Relaxed structures from a DFT study of HfCl4 adsorbed on Si(100)-(2×1), with one OH and one H on each dimer, and every OH on the same side of the row

They can include metastable forms and reference structures, such as a clean host or a free molecule. Learned potentials proposed many of the starting structures, and made any amorphous part.

A slab (Cl4H24HfO4Si56), relaxed in r2SCAN+rVV10 with the first 32 atoms held:
89
Lattice="10.8715 0 0 0 10.8715 0 0 0 32" pbc="T T F"
H 0.806 0.806 5.006
H 6.239 0.804 5
H 1.912 1.912 5.006
H 7.35 1.914 5
H 3.524 3.524 5.006
H 8.957 3.522 5
H 4.63 4.63 5.006
H 10.068 4.632 5
H 0.804 6.239 5
H 6.242 6.242 5.006
H 7.348 7.348 5.006
H 1.914 7.35 5
H 3.522 8.957 5
H 8.959 8.959 5.006
H 4.632 10.068 5
H 10.066 10.066 5.006
Si 0 0 5.928
Si 5.436 0 5.928
Si 2.718 2.718 5.928
Si 8.154 2.718 5.928
Si 0 5.436 5.928
Si 5.436 5.436 5.928
Si 2.718 8.154 5.928
Si 8.154 8.154 5.928
Si 4.077 1.359 7.287
Si 9.513 1.359 7.287
Si 1.359 4.077 7.287
Si 6.795 4.077 7.287
Si 4.077 6.795 7.287
Si 9.513 6.795 7.287
Si 1.359 9.513 7.287
Si 6.795 9.513 7.287
Si 8.126 0.021 8.642
Si 5.453 2.702 8.648
Si 10.851 2.743 8.642
Si 8.174 5.412 8.644
Si 2.694 5.457 8.644
Si 0.029 8.129 8.641
Si 5.416 8.179 8.642
Si 2.739 10.85 8.646
Si 1.36 1.366 9.922
Si 4.067 4.079 9.933
Si 6.791 6.794 9.922
Si 9.513 9.508 9.908
Si 6.786 1.355 10.078
Si 9.514 4.075 10.079
Si 1.366 6.796 10.083
Si 4.085 9.516 10.081
Si 5.427 5.446 11.248
Si 8.185 8.125 11.233
Si 10.866 10.869 11.222
Si 2.734 2.696 11.259
Si 5.435 0.002 11.493
Si 8.144 2.713 11.466
Si 0.008 5.43 11.475
Si 2.735 8.156 11.478
Si 9.572 1.283 12.715
Si 1.428 3.998 12.719
Si 6.718 4.146 12.702
Si 9.463 6.847 12.745
Si 6.891 9.424 12.694
Si 1.293 9.592 12.688
Si 4.011 1.417 12.777
Si 4.146 6.73 12.768
Si 2.177 0.503 13.941
Si 0.474 2.215 13.942
Si 4.946 3.233 13.95
Si 6.011 7.624 13.928
Si 10.426 8.635 13.936
Si 8.693 10.317 13.912
Si 3.207 4.909 13.964
Si 7.682 5.883 13.956
H 8.018 5.415 15.324
H 0.009 8.308 15.312
H 2.441 0.105 15.351
H 5.338 2.942 15.357
O 10.766 2.568 15.456
O 2.635 5.226 15.492
O 5.64 8.174 15.515
H 4.788 8.637 15.539
O 8.153 10.681 15.489
H 8.655 0.473 15.985
H 0.444 3.111 16.03
Cl 5.137 0.139 16.115
H 3.267 5.484 16.169
Cl 8.418 7.848 16.765
Hf 6.8 9.556 17.072
Cl 7.925 0.193 18.469
Cl 5.453 8.561 18.69

A slab (Cl4H24HfO4Si56), relaxed in r2SCAN+rVV10 with the first 32 atoms held:
89
Lattice="10.8715 0 0 0 10.8715 0 0 0 32" pbc="T T F"
H 0.806 0.806 5.006
H 6.239 0.804 5
H 1.912 1.912 5.006
H 7.35 1.914 5
H 3.524 3.524 5.006
H 8.957 3.522 5
H 4.63 4.63 5.006
H 10.068 4.632 5
H 0.804 6.239 5
H 6.242 6.242 5.006
H 7.348 7.348 5.006
H 1.914 7.35 5
H 3.522 8.957 5
H 8.959 8.959 5.006
H 4.632 10.068 5
H 10.066 10.066 5.006
Si 0 0 5.928
Si 5.436 0 5.928
Si 2.718 2.718 5.928
Si 8.154 2.718 5.928
Si 0 5.436 5.928
Si 5.436 5.436 5.928
Si 2.718 8.154 5.928
Si 8.154 8.154 5.928
Si 4.077 1.359 7.287
Si 9.513 1.359 7.287
Si 1.359 4.077 7.287
Si 6.795 4.077 7.287
Si 4.077 6.795 7.287
Si 9.513 6.795 7.287
Si 1.359 9.513 7.287
Si 6.795 9.513 7.287
Si 8.127 0.02 8.644
Si 5.448 2.688 8.646
Si 10.851 2.744 8.642
Si 8.178 5.428 8.645
Si 2.694 5.455 8.644
Si 0.014 8.123 8.643
Si 5.417 8.181 8.646
Si 2.753 10.855 8.642
Si 1.379 1.374 9.912
Si 4.061 4.064 9.926
Si 6.805 6.815 9.933
Si 9.49 9.491 9.92
Si 6.779 1.343 10.082
Si 9.516 4.088 10.073
Si 1.355 6.789 10.078
Si 4.096 9.528 10.086
Si 5.461 5.409 11.202
Si 0.041 10.829 11.171
Si 2.707 2.721 11.287
Si 8.134 8.175 11.307
Si 8.142 2.719 11.438
Si 2.732 8.155 11.444
Si 0 5.434 11.494
Si 5.445 10.869 11.534
Si 9.604 1.263 12.584
Si 4.158 6.705 12.64
Si 6.732 4.136 12.712
Si 9.447 6.862 12.747
Si 1.312 9.577 12.697
Si 4.012 1.442 12.77
Si 1.406 4.017 12.794
Si 6.841 9.443 12.867
Si 2.205 0.494 13.941
Si 0.449 2.15 13.904
Si 4.928 3.264 13.948
Si 3.229 4.983 13.946
Si 7.664 5.906 13.945
Si 10.42 8.645 13.938
Si 8.754 10.388 13.902
Si 5.894 7.55 13.979
H 8.017 5.501 15.337
H 10.829 8.321 15.333
H 2.5 0.114 15.353
O 10.546 2.299 15.391
H 5.307 2.974 15.359
O 8.593 0.208 15.482
O 2.824 5.5 15.465
O 5.199 7.661 15.488
H 9.204 0.97 15.608
H 3.415 6.175 15.822
Cl 5.517 0.158 16.01
H 0.15 2.648 16.151
H 5.8 7.851 16.22
Cl 8.126 8.378 16.854
Hf 7.399 10.582 17.307
Cl 8.714 1.446 18.19
Cl 6.292 10.048 19.286

A slab (Cl4H24HfO4Si56), relaxed in r2SCAN+rVV10 with the first 32 atoms held:
89
Lattice="10.8715 0 0 0 10.8715 0 0 0 32" pbc="T T F"
H 0.806 0.806 5.006
H 6.239 0.804 5
H 1.912 1.912 5.006
H 7.35 1.914 5
H 3.524 3.524 5.006
H 8.957 3.522 5
H 4.63 4.63 5.006
H 10.068 4.632 5
H 0.804 6.239 5
H 6.242 6.242 5.006
H 7.348 7.348 5.006
H 1.914 7.35 5
H 3.522 8.957 5
H 8.959 8.959 5.006
H 4.632 10.068 5
H 10.066 10.066 5.006
Si 0 0 5.928
Si 5.436 0 5.928
Si 2.718 2.718 5.928
Si 8.154 2.718 5.928
Si 0 5.436 5.928
Si 5.436 5.436 5.928
Si 2.718 8.154 5.928
Si 8.154 8.154 5.928
Si 4.077 1.359 7.287
Si 9.513 1.359 7.287
Si 1.359 4.077 7.287
Si 6.795 4.077 7.287
Si 4.077 6.795 7.287
Si 9.513 6.795 7.287
Si 1.359 9.513 7.287
Si 6.795 9.513 7.287
Si 8.132 0.021 8.64
Si 5.452 2.696 8.646
Si 10.853 2.74 8.641
Si 8.184 5.413 8.642
Si 2.697 5.46 8.646
Si 0.023 8.13 8.647
Si 5.41 8.175 8.639
Si 2.735 10.856 8.649
Si 1.354 1.368 9.934
Si 4.069 4.076 9.931
Si 6.795 6.794 9.908
Si 9.512 9.514 9.921
Si 6.792 1.352 10.073
Si 9.533 4.085 10.078
Si 1.368 6.797 10.087
Si 4.062 9.498 10.074
Si 5.455 5.426 11.232
Si 8.154 8.142 11.23
Si 0.012 10.854 11.244
Si 2.709 2.729 11.269
Si 8.174 2.71 11.446
Si 0.025 5.439 11.495
Si 2.712 8.155 11.504
Si 5.423 10.85 11.457
Si 9.58 1.283 12.7
Si 3.995 1.393 12.706
Si 6.765 4.131 12.695
Si 4.167 6.716 12.726
Si 9.454 6.873 12.712
Si 6.854 9.434 12.712
Si 1.433 4.02 12.802
Si 1.276 9.581 12.766
Si 5.002 3.144 13.881
Si 3.344 4.877 13.929
Si 7.704 5.897 13.93
Si 5.996 7.591 13.914
Si 10.319 8.678 13.948
Si 8.619 10.383 13.929
Si 2.207 0.514 13.96
Si 0.471 2.197 13.964
H 5.327 2.809 15.302
H 8.078 5.545 15.328
H 2.59 0.203 15.367
Cl 2.51 8.052 15.403
H 10.575 8.318 15.368
O 8.045 10.752 15.443
O 10.723 2.5 15.477
O 5.53 7.921 15.523
O 3.262 5.217 15.62
H 8.595 0.44 16
H 6.054 8.571 16.013
H 0.39 2.978 16.114
H 3.646 4.478 16.118
Hf 3.951 6.997 16.993
Cl 5.656 5.365 17.376
Cl 4.709 8.817 18.267
Cl 2.346 6.229 18.501

A slab (Cl4H24HfO4Si56), relaxed in r2SCAN+rVV10 with the first 32 atoms held:
89
Lattice="10.8715 0 0 0 10.8715 0 0 0 32" pbc="T T F"
H 0.806 0.806 5.006
H 6.239 0.804 5
H 1.912 1.912 5.006
H 7.35 1.914 5
H 3.524 3.524 5.006
H 8.957 3.522 5
H 4.63 4.63 5.006
H 10.068 4.632 5
H 0.804 6.239 5
H 6.242 6.242 5.006
H 7.348 7.348 5.006
H 1.914 7.35 5
H 3.522 8.957 5
H 8.959 8.959 5.006
H 4.632 10.068 5
H 10.066 10.066 5.006
Si 0 0 5.928
Si 5.436 0 5.928
Si 2.718 2.718 5.928
Si 8.154 2.718 5.928
Si 0 5.436 5.928
Si 5.436 5.436 5.928
Si 2.718 8.154 5.928
Si 8.154 8.154 5.928
Si 4.077 1.359 7.287
Si 9.513 1.359 7.287
Si 1.359 4.077 7.287
Si 6.795 4.077 7.287
Si 4.077 6.795 7.287
Si 9.513 6.795 7.287
Si 1.359 9.513 7.287
Si 6.795 9.513 7.287
Si 8.132 0.021 8.637
Si 5.455 2.697 8.646
Si 10.85 2.74 8.646
Si 8.172 5.418 8.645
Si 2.698 5.458 8.639
Si 0.026 8.128 8.644
Si 5.41 8.178 8.646
Si 2.74 10.851 8.645
Si 1.365 1.362 9.926
Si 4.07 4.08 9.925
Si 6.786 6.795 9.928
Si 9.511 9.511 9.912
Si 6.793 1.349 10.072
Si 9.515 4.084 10.077
Si 1.371 6.792 10.079
Si 4.073 9.514 10.086
Si 8.159 8.15 11.238
Si 0.013 10.852 11.229
Si 2.726 2.715 11.253
Si 5.433 5.43 11.253
Si 8.152 2.711 11.455
Si 0.02 5.432 11.475
Si 2.726 8.148 11.491
Si 5.436 10.869 11.483
Si 9.59 1.287 12.686
Si 4.034 1.441 12.736
Si 1.436 4.007 12.743
Si 6.719 4.117 12.715
Si 9.468 6.872 12.707
Si 6.868 9.443 12.732
Si 1.282 9.562 12.735
Si 4.14 6.713 12.759
Si 2.213 0.516 13.871
Si 0.485 2.201 13.942
Si 7.71 5.881 13.897
Si 6.019 7.576 13.898
Si 8.655 10.39 13.925
Si 4.937 3.227 13.975
Si 3.213 4.929 14
Si 10.351 8.663 13.962
H 2.553 0.166 15.285
H 8.047 5.55 15.311
O 8.083 0.002 15.425
H 5.33 2.874 15.368
H 10.673 8.281 15.364
O 10.797 2.475 15.481
O 2.721 5.277 15.534
O 5.296 0.043 15.599
H 6.272 0.087 15.562
H 8.65 0.597 15.931
H 2.874 6.162 15.891
Cl 5.763 7.848 15.987
H 0.559 2.802 16.129
Cl 2.515 8.509 16.474
Hf 4.135 10.209 16.932
Cl 2.968 1.186 17.776
Cl 5.386 9.659 18.805
